Relaxed crystal structures

LiCoP2O7 (P1), relaxed in r2SCAN+U:
{"group": "P1", "cell": {"a": 4.478, "b": 5.161, "c": 5.189, "alpha": 103.11, "beta": 97.77, "gamma": 97.75}, "sites": [["Li", "1a", 0, 0, 0], ["Co", "1a", 0.9732, 0.6558, 0.3955], ["P", "1a", 0.3818, 0.5324, 0.9463], ["P", "1a", 0.5583, 0.1114, 0.5223], ["O", "1a", 0.1738, 0.4382, 0.1326], ["O", "1a", 0.2189, 0.6645, 0.7506], ["O", "1a", 0.26, 0.9632, 0.3396], ["O", "1a", 0.4582, 0.248, 0.7994], ["O", "1a", 0.6871, 0.7081, 0.0858], ["O", "1a", 0.714, 0.3224, 0.4055], ["O", "1a", 0.7714, 0.9277, 0.6133]]}

CoCr2O7 (Cmcm), relaxed in r2SCAN+U:
{"group": "Cmcm", "cell": {"a": 5.544, "b": 9, "c": 13.091}, "sites": [["Co", "4a", 0, 0, 0], ["Cr", "8f", 0, 0.3566, 0.1242], ["O", "8f", 0, 0.2155, 0.0494], ["O", "16h", 0.2377, 0.4565, 0.1043], ["O", "4c", 0, 0.2923, 0.25]]}

CoRe2O8 (Cm), relaxed in r2SCAN+U:
{"group": "Cm", "cell": {"a": 10.463, "b": 6.457, "c": 6.865, "beta": 99.49}, "sites": [["Co", "2a", 0, 0, 0], ["Re", "2a", 0.3645, 0, 0.1113], ["Re", "2a", 0.0951, 0, 0.5202], ["O", "2a", 0.1961, 0, 0.0872], ["O", "4b", 0.9163, 0.2812, -0.001], ["O", "2a", 0.4294, 0, 0.3537], ["O", "2a", -0.0121, 0, 0.2952], ["O", "4b", 0.1926, 0.2124, 0.5336], ["O", "2a", 1.0087, 0, 0.7194]]}

CoVReO7 (Cmc21), relaxed in r2SCAN+U:
{"group": "Cmc2_1", "cell": {"a": 5.776, "b": 9.412, "c": 13.62}, "sites": [["Co", "4a", 0, -0.0117, 0.997], ["Re", "4a", 0, 0.3466, 0.139], ["V", "4a", 0, 0.3575, 0.399], ["O", "4a", 0, 0.1984, 0.0663], ["O", "8b", 0.2416, 0.447, 0.1149], ["O", "4a", 0, 0.2951, 0.2639], ["O", "4a", 0, 0.2177, 0.4732], ["O", "8b", 0.2358, 0.4561, 0.4156]]}
